Relaxed surfaces of Cu11Si2Au7 (Cm)

Miller indices refer to the conventional cell with roughly a = 8.1 Å, b = 8.1 Å, c = 8.6 Å, beta = 103.8°. A slab's termination, or an adsorbate's site, needn't be the most stable one. Unless it was free, the lattice is the bulk crystal's, which may come from another functional.

A (001) slab (14 Au, 22 Cu and 4 Si atoms), relaxed in RPBE with the first 18 atoms held:
40
Lattice="5.8608 0 0 -0.0031 5.8608 0 0 0 29.3937" pbc="T T F"
Cu 1.445 4.414 10.695
Cu 3.044 2.815 11.848
Cu 3.055 0.128 11.871
Cu 5.724 0.137 11.896
Cu 5.732 2.806 11.871
Au 1.459 4.4 13.478
Au 1.496 1.497 13.636
Au 4.362 4.364 13.636
Cu 4.364 1.496 13.774
Au 5.85 0.011 15.62
Au 2.93 0.009 15.721
Au 5.85 2.931 15.721
Au 2.923 2.936 15.881
Cu 1.361 1.37 17.56
Cu 4.487 1.373 17.562
Cu 1.356 4.502 17.577
Cu 4.488 4.5 17.56
Cu 2.928 2.931 18.729
Au 1.464 4.394 7.116
Au 1.467 1.47 7.24
Au 4.388 4.394 7.24
Au 4.391 1.469 7.401
Cu 0.094 3.03 9.04
Cu 2.829 3.03 9.05
Cu 0.092 5.765 9.018
Cu 2.828 5.765 9.04
Cu 4.402 1.458 10.242
Si 1.452 1.457 10.491
Si 4.401 4.408 10.491
Si 2.927 0.007 18.937
Si 5.852 2.934 18.937
Cu 5.849 0.012 19.173
Cu 1.566 1.577 20.389
Cu 4.281 1.579 20.402
Cu 1.561 4.297 20.392
Cu 4.282 4.294 20.389
Au 5.853 0.008 22.022
Au 2.922 0.002 22.141
Cu 2.919 2.941 22.1
Au 5.857 2.939 22.141

A (001) slab (14 Au, 22 Cu and 4 Si atoms), relaxed in RPBE with the first 20 atoms held:
40
Lattice="5.8608 0 0 -0.0031 5.8608 0 0 0 29.3937" pbc="T T F"
Au 1.464 4.394 5.866
Au 1.467 1.47 5.99
Au 4.388 4.394 5.99
Au 4.391 1.469 6.151
Cu 0.094 3.03 7.79
Cu 2.829 3.03 7.8
Cu 0.092 5.765 7.768
Cu 2.828 5.765 7.79
Cu 4.402 1.458 8.992
Si 1.452 1.457 9.241
Si 4.401 4.408 9.241
Cu 1.445 4.414 9.445
Cu 3.055 0.128 10.621
Cu 5.724 0.137 10.646
Cu 3.044 2.815 10.598
Cu 5.732 2.806 10.621
Au 1.459 4.4 12.228
Au 1.496 1.497 12.386
Au 4.362 4.364 12.386
Cu 4.364 1.496 12.524
Au 5.843 0.018 14.391
Au 2.939 0.015 14.453
Au 5.845 2.922 14.453
Au 2.942 2.917 14.603
Cu 1.4 4.458 16.232
Cu 1.382 1.405 16.288
Cu 4.453 4.478 16.288
Cu 4.475 1.385 16.368
Cu 2.901 2.958 17.559
Si 0.027 2.981 17.684
Si 2.877 5.832 17.684
Cu 0.067 5.79 17.863
Cu 4.337 1.523 19.083
Cu 1.533 1.56 19.145
Cu 4.299 4.327 19.145
Cu 1.57 4.288 19.237
Cu 2.98 2.879 20.819
Au -0.001 5.858 20.8
Au 2.945 0.043 20.904
Au 5.816 2.916 20.904

A (001) slab (14 Au, 22 Cu and 4 Si atoms), relaxed in RPBE with the first 20 atoms held:
40
Lattice="5.8608 0 0 -0.0031 5.8608 0 0 0 29.3937" pbc="T T F"
Au 2.922 0.002 6.003
Cu 2.919 2.941 6.044
Au 5.857 2.939 6.003
Au 5.853 0.008 6.122
Cu 4.281 1.579 7.742
Cu 1.566 1.577 7.755
Cu 1.561 4.297 7.751
Cu 4.282 4.294 7.755
Cu 5.849 0.012 8.971
Si 2.927 0.007 9.206
Si 5.852 2.934 9.206
Cu 2.928 2.931 9.414
Cu 1.361 1.37 10.584
Cu 4.487 1.373 10.582
Cu 1.356 4.502 10.566
Cu 4.488 4.5 10.584
Au 2.923 2.936 12.262
Au 2.93 0.009 12.423
Au 5.85 2.931 12.423
Au 5.85 0.011 12.524
Cu 4.345 1.515 14.356
Au 1.514 1.51 14.495
Au 4.349 4.346 14.495
Au 1.459 4.399 14.661
Cu 5.711 0.15 16.16
Cu 3.051 0.126 16.251
Cu 3.03 2.83 16.339
Cu 5.733 2.809 16.251
Cu 1.399 4.46 17.442
Si 1.425 1.426 17.638
Si 4.432 4.435 17.638
Cu 4.433 1.427 17.88
Cu 2.833 3.026 19.046
Cu 0.097 3.023 19.092
Cu 2.835 5.762 19.092
Cu 0.092 5.766 19.164
Au 4.386 1.475 20.734
Au 1.477 1.472 20.898
Au 4.386 4.383 20.898
Au 1.478 4.381 21.017

A (001) slab with H added as an adsorbate (28 Au, 44 Cu, 1 H and 8 Si atoms), relaxed in RPBE with the first 40 atoms held:
81
Lattice="5.8577 5.8608 0 -5.8639 5.8608 0 0 0 29.3937" pbc="T T F"
Au -4.397 4.394 5.866
Au 1.464 4.394 5.866
Au 1.467 1.47 5.99
Au -1.472 4.394 5.99
Au 4.388 4.394 5.99
Au 1.463 7.331 5.99
Au -1.47 1.469 6.151
Au -1.473 7.33 6.151
Cu -3.032 3.03 7.8
Cu 0.094 3.03 7.79
Cu 2.829 3.03 7.8
Cu -5.769 5.765 7.768
Cu -3.033 5.765 7.79
Cu 0.092 5.765 7.768
Cu 2.828 5.765 7.79
Cu 0.091 8.891 7.79
Cu -1.458 1.458 8.992
Cu -1.462 7.319 8.992
Si 1.452 1.457 9.241
Si -1.459 4.408 9.241
Si 4.401 4.408 9.241
Si 1.449 7.318 9.241
Cu -4.416 4.414 9.445
Cu 1.445 4.414 9.445
Cu -0.137 0.137 10.646
Cu -2.817 2.815 10.598
Cu -0.129 2.806 10.621
Cu -2.809 5.989 10.621
Cu -0.14 5.997 10.646
Cu 3.052 5.989 10.621
Cu -2.82 8.676 10.598
Cu -0.132 8.667 10.621
Au -4.402 4.4 12.228
Au 1.459 4.4 12.228
Au 1.496 1.497 12.386
Au -1.499 4.364 12.386
Au 4.362 4.364 12.386
Au 1.493 7.357 12.386
Cu -1.497 1.496 12.524
Cu -1.5 7.357 12.524
Au -0.005 0.021 14.405
Au -0.019 2.928 14.427
Au -0.007 5.866 14.403
Au -0.038 8.787 14.439
Au -2.939 5.846 14.479
Au 2.926 5.899 14.475
Au -2.88 8.786 14.549
Au -2.932 2.935 14.608
Cu 1.461 1.509 16.246
Cu 1.468 4.362 16.243
Cu -1.369 1.42 16.342
Cu -1.365 4.452 16.314
Cu 4.435 4.562 16.338
Cu 1.302 7.344 16.291
Cu 1.296 10.247 16.292
Cu -1.42 7.164 16.367
Cu -2.948 2.947 17.547
Si 0.069 2.947 17.737
Si -3.062 5.793 17.659
Si 2.801 5.92 17.666
Cu -2.837 8.801 17.668
Si -0.135 8.807 17.752
Cu 0.18 5.732 17.857
Cu -5.691 5.976 17.857
Cu -1.558 4.351 19.093
Cu 4.322 4.535 19.1
Cu -1.536 7.191 19.087
Cu 4.302 7.386 19.088
Cu 1.467 7.481 19.158
Cu 1.467 10.116 19.179
Cu 1.62 1.629 19.291
Cu 1.626 4.236 19.315
Au 0.028 0.064 20.818
Au 0.031 5.812 20.814
Cu 2.915 8.796 20.812
Au -0.156 2.936 20.94
Au -2.944 5.759 20.928
Au 2.92 5.986 20.93
Cu -2.715 8.782 20.881
Au -0.041 8.797 20.952
H -1.415 8.778 22.013

A (001) slab with H added as an adsorbate (28 Au, 44 Cu, 1 H and 8 Si atoms), relaxed in RPBE with the first 40 atoms held:
81
Lattice="5.8577 5.8608 0 -5.8639 5.8608 0 0 0 29.3937" pbc="T T F"
Au -4.397 4.394 5.866
Au 1.464 4.394 5.866
Au 1.467 1.47 5.99
Au -1.472 4.394 5.99
Au 4.388 4.394 5.99
Au 1.463 7.331 5.99
Au -1.47 1.469 6.151
Au -1.473 7.33 6.151
Cu -3.032 3.03 7.8
Cu 0.094 3.03 7.79
Cu 2.829 3.03 7.8
Cu -5.769 5.765 7.768
Cu -3.033 5.765 7.79
Cu 0.092 5.765 7.768
Cu 2.828 5.765 7.79
Cu 0.091 8.891 7.79
Cu -1.458 1.458 8.992
Cu -1.462 7.319 8.992
Si 1.452 1.457 9.241
Si -1.459 4.408 9.241
Si 4.401 4.408 9.241
Si 1.449 7.318 9.241
Cu -4.416 4.414 9.445
Cu 1.445 4.414 9.445
Cu -0.137 0.137 10.646
Cu -2.817 2.815 10.598
Cu -0.129 2.806 10.621
Cu -2.809 5.989 10.621
Cu -0.14 5.997 10.646
Cu 3.052 5.989 10.621
Cu -2.82 8.676 10.598
Cu -0.132 8.667 10.621
Au -4.402 4.4 12.228
Au 1.459 4.4 12.228
Au 1.496 1.497 12.386
Au -1.499 4.364 12.386
Au 4.362 4.364 12.386
Au 1.493 7.357 12.386
Cu -1.497 1.496 12.524
Cu -1.5 7.357 12.524
Au -0.031 2.937 14.449
Au -5.847 5.875 14.436
Au -2.955 5.879 14.449
Au -0.029 8.78 14.45
Au -0.02 5.873 14.458
Au 2.923 5.877 14.465
Au -2.908 8.788 14.532
Au 2.948 8.766 14.535
Cu 1.413 1.567 16.316
Cu 1.449 4.353 16.253
Cu -1.543 4.495 16.295
Cu 4.44 4.498 16.278
Cu 4.478 7.236 16.347
Cu 1.394 7.371 16.304
Cu 1.46 10.174 16.278
Cu -1.486 7.243 16.357
Cu -2.842 2.876 17.71
Si -0.103 3.045 17.708
Cu 0.07 5.78 17.731
Si -3.099 5.875 17.733
Si 2.841 5.855 17.658
Si -0.089 8.822 17.709
Cu -2.841 8.871 17.706
Cu -5.685 5.797 17.784
Cu 1.441 1.651 19.132
Cu -1.531 7.246 19.11
Cu 4.423 7.218 19.119
Cu 1.442 7.379 19.131
Cu 1.506 4.346 19.214
Cu -1.614 4.508 19.177
Cu 4.377 4.511 19.179
Cu 1.512 10.107 19.222
Cu 2.994 8.676 20.698
Cu -2.857 8.818 20.712
Au -0.141 2.979 20.887
Au -0.006 5.869 20.903
Au -0.114 8.76 20.892
Au 0.01 0.013 20.99
Au 2.899 5.896 20.95
Au -2.954 5.973 21.014
H -4.376 5.937 22.059

A (001) slab with H added as an adsorbate (28 Au, 44 Cu, 1 H and 8 Si atoms), relaxed in RPBE with the first 40 atoms held:
81
Lattice="5.8577 5.8608 0 -5.8639 5.8608 0 0 0 29.3937" pbc="T T F"
Cu -2.942 2.941 6.044
Au -0.003 2.939 6.003
Cu 2.919 2.941 6.044
Au -2.942 5.863 6.003
Au 2.918 5.863 6.003
Au -0.007 8.8 6.003
Au -0.008 0.008 6.122
Au -0.011 5.868 6.122
Cu -1.58 1.579 7.742
Cu -1.583 7.44 7.742
Cu 1.566 1.577 7.755
Cu -4.3 4.297 7.751
Cu -1.579 4.294 7.755
Cu 1.561 4.297 7.751
Cu 4.282 4.294 7.755
Cu 1.563 7.438 7.755
Cu -0.012 0.012 8.971
Cu -0.015 5.873 8.971
Si -0.008 2.934 9.206
Si -2.937 5.868 9.206
Si 2.924 5.868 9.206
Si -0.012 8.795 9.206
Cu -2.933 2.931 9.414
Cu 2.928 2.931 9.414
Cu -1.374 1.373 10.582
Cu 1.361 1.37 10.584
Cu -4.505 4.502 10.566
Cu -1.373 4.5 10.584
Cu 1.356 4.502 10.566
Cu 4.488 4.5 10.584
Cu -1.377 7.234 10.582
Cu 1.357 7.231 10.584
Au -2.938 2.936 12.262
Au 2.923 2.936 12.262
Au -0.011 2.931 12.423
Au -2.934 5.87 12.423
Au 2.926 5.87 12.423
Au -0.014 8.792 12.423
Au -0.011 0.011 12.524
Au -0.014 5.872 12.524
Cu -1.531 7.373 14.347
Cu 4.341 7.373 14.353
Au 1.511 1.514 14.498
Au -1.519 4.342 14.494
Au 1.516 7.36 14.504
Au -1.504 10.207 14.494
Au 1.453 4.402 14.655
Au 1.436 10.253 14.653
Cu -0.145 0.17 16.186
Cu -2.845 5.961 16.246
Cu -0.179 6.016 16.165
Cu -2.848 2.847 16.342
Cu -0.134 2.807 16.263
Cu 3.07 5.959 16.253
Cu -0.14 8.638 16.263
Cu -2.834 8.717 16.338
Cu 1.381 4.476 17.443
Cu 1.349 10.309 17.468
Si -1.445 4.437 17.646
Si 1.451 7.259 17.635
Si -4.411 7.309 17.655
Si -1.405 10.286 17.677
Cu -1.506 7.268 17.889
Cu 4.383 7.307 17.896
Cu 0.084 3.028 19.08
Cu 2.845 3.077 19.067
Cu -3.076 5.722 19.122
Cu 2.853 5.72 19.115
Cu 0.079 8.83 19.084
Cu 2.783 8.913 19.072
Cu -5.788 5.785 19.167
Cu 0.074 5.783 19.153
Au -1.5 1.501 20.725
Au -1.514 7.313 20.729
Au 1.464 1.501 20.883
Au -1.513 4.387 20.906
Au 1.466 7.309 20.899
Au 1.426 4.389 21.028
Au 4.335 4.382 20.997
Au 1.457 10.239 21.115
H -0.096 10.221 22.037

A (001) slab with O added as an adsorbate (28 Au, 44 Cu, 1 O and 8 Si atoms), relaxed in RPBE with the first 40 atoms held:
81
Lattice="5.8577 5.8608 0 -5.8639 5.8608 0 0 0 29.3937" pbc="T T F"
Au -4.397 4.394 5.866
Au 1.464 4.394 5.866
Au 1.467 1.47 5.99
Au -1.472 4.394 5.99
Au 4.388 4.394 5.99
Au 1.463 7.331 5.99
Au -1.47 1.469 6.151
Au -1.473 7.33 6.151
Cu -3.032 3.03 7.8
Cu 0.094 3.03 7.79
Cu 2.829 3.03 7.8
Cu -5.769 5.765 7.768
Cu -3.033 5.765 7.79
Cu 0.092 5.765 7.768
Cu 2.828 5.765 7.79
Cu 0.091 8.891 7.79
Cu -1.458 1.458 8.992
Cu -1.462 7.319 8.992
Si 1.452 1.457 9.241
Si -1.459 4.408 9.241
Si 4.401 4.408 9.241
Si 1.449 7.318 9.241
Cu -4.416 4.414 9.445
Cu 1.445 4.414 9.445
Cu -0.137 0.137 10.646
Cu -2.817 2.815 10.598
Cu -0.129 2.806 10.621
Cu -2.809 5.989 10.621
Cu -0.14 5.997 10.646
Cu 3.052 5.989 10.621
Cu -2.82 8.676 10.598
Cu -0.132 8.667 10.621
Au -4.402 4.4 12.228
Au 1.459 4.4 12.228
Au 1.496 1.497 12.386
Au -1.499 4.364 12.386
Au 4.362 4.364 12.386
Au 1.493 7.357 12.386
Cu -1.497 1.496 12.524
Cu -1.5 7.357 12.524
Au -0.016 0.016 14.383
Au -0.022 5.88 14.374
Au -0.018 2.921 14.46
Au -2.924 5.877 14.459
Au 2.936 5.876 14.46
Au -0.021 8.781 14.459
Au -2.91 2.908 14.608
Au -2.924 8.78 14.609
Cu -4.454 4.452 16.229
Cu 1.381 4.476 16.236
Cu 1.366 1.398 16.3
Cu -1.394 4.485 16.299
Cu 4.462 4.495 16.3
Cu 1.372 7.252 16.3
Cu -1.361 1.359 16.399
Cu -1.379 7.236 16.38
Cu 2.884 2.976 17.545
Cu -2.953 2.952 17.554
Si 0.053 3.011 17.724
Si -2.985 5.828 17.696
Si 2.845 5.804 17.723
Si 0.028 8.843 17.695
Cu -5.737 5.735 17.908
Cu 0.078 5.777 17.92
Cu 4.36 7.356 19.032
Cu -1.546 7.404 19.075
Cu 1.538 1.582 19.151
Cu -1.572 4.281 19.179
Cu 4.279 4.323 19.15
Cu 1.575 7.429 19.177
Cu -4.227 4.224 19.279
Cu 1.584 4.272 19.345
Au -5.765 5.762 20.757
Au -0.002 5.86 20.785
Au -2.887 5.955 20.921
Au -0.096 8.745 20.921
Cu -2.892 8.75 20.896
Cu 2.943 8.769 20.944
Au 0.011 2.86 20.979
Au 2.997 5.846 20.977
O -1.808 1.814 21.964

A (001) slab (28 Au, 44 Cu and 8 Si atoms), relaxed in RPBE with the first 40 atoms held:
80
Lattice="5.8577 5.8608 0 -5.8639 5.8608 0 0 0 29.3937" pbc="T T F"
Au -4.397 4.394 5.866
Au 1.464 4.394 5.866
Au 1.467 1.47 5.99
Au -1.472 4.394 5.99
Au 4.388 4.394 5.99
Au 1.463 7.331 5.99
Au -1.47 1.469 6.151
Au -1.473 7.33 6.151
Cu -3.032 3.03 7.8
Cu 0.094 3.03 7.79
Cu 2.829 3.03 7.8
Cu -5.769 5.765 7.768
Cu -3.033 5.765 7.79
Cu 0.092 5.765 7.768
Cu 2.828 5.765 7.79
Cu 0.091 8.891 7.79
Cu -1.458 1.458 8.992
Cu -1.462 7.319 8.992
Si 1.452 1.457 9.241
Si -1.459 4.408 9.241
Si 4.401 4.408 9.241
Si 1.449 7.318 9.241
Cu -4.416 4.414 9.445
Cu 1.445 4.414 9.445
Cu -0.137 0.137 10.646
Cu -2.817 2.815 10.598
Cu -0.129 2.806 10.621
Cu -2.809 5.989 10.621
Cu -0.14 5.997 10.646
Cu 3.052 5.989 10.621
Cu -2.82 8.676 10.598
Cu -0.132 8.667 10.621
Au -4.402 4.4 12.228
Au 1.459 4.4 12.228
Au 1.496 1.497 12.386
Au -1.499 4.364 12.386
Au 4.362 4.364 12.386
Au 1.493 7.357 12.386
Cu -1.497 1.496 12.524
Cu -1.5 7.357 12.524
Au -0.016 0.016 14.391
Au -0.018 5.875 14.39
Au -0.015 2.917 14.451
Au -2.92 5.873 14.455
Au 2.941 5.874 14.451
Au -0.017 8.777 14.455
Au -2.913 2.912 14.601
Au -2.912 8.768 14.597
Cu 1.414 4.445 16.216
Cu -4.455 4.452 16.226
Cu 1.387 1.407 16.295
Cu -1.401 4.473 16.297
Cu 4.452 4.474 16.295
Cu 1.383 7.26 16.297
Cu -1.382 1.382 16.383
Cu -1.38 7.237 16.39
Cu -2.96 2.959 17.574
Cu 2.901 2.959 17.586
Si 0.047 2.985 17.701
Si -2.989 5.823 17.697
Si 2.873 5.813 17.701
Si 0.032 8.847 17.697
Cu -5.779 5.776 17.874
Cu 0.102 5.756 17.878
Cu -1.515 1.515 19.09
Cu -1.503 7.36 19.082
Cu 1.533 1.553 19.173
Cu -1.552 4.323 19.162
Cu 4.306 4.327 19.173
Cu 1.534 7.411 19.162
Cu -4.286 4.284 19.258
Cu 1.59 4.269 19.3
Cu -2.885 2.885 20.841
Au -5.849 5.846 20.825
Au 0.016 5.842 20.825
Cu -2.845 8.7 20.839
Au -0.067 2.892 20.939
Au -2.903 5.895 20.924
Au 2.966 5.928 20.939
Au -0.039 8.761 20.924
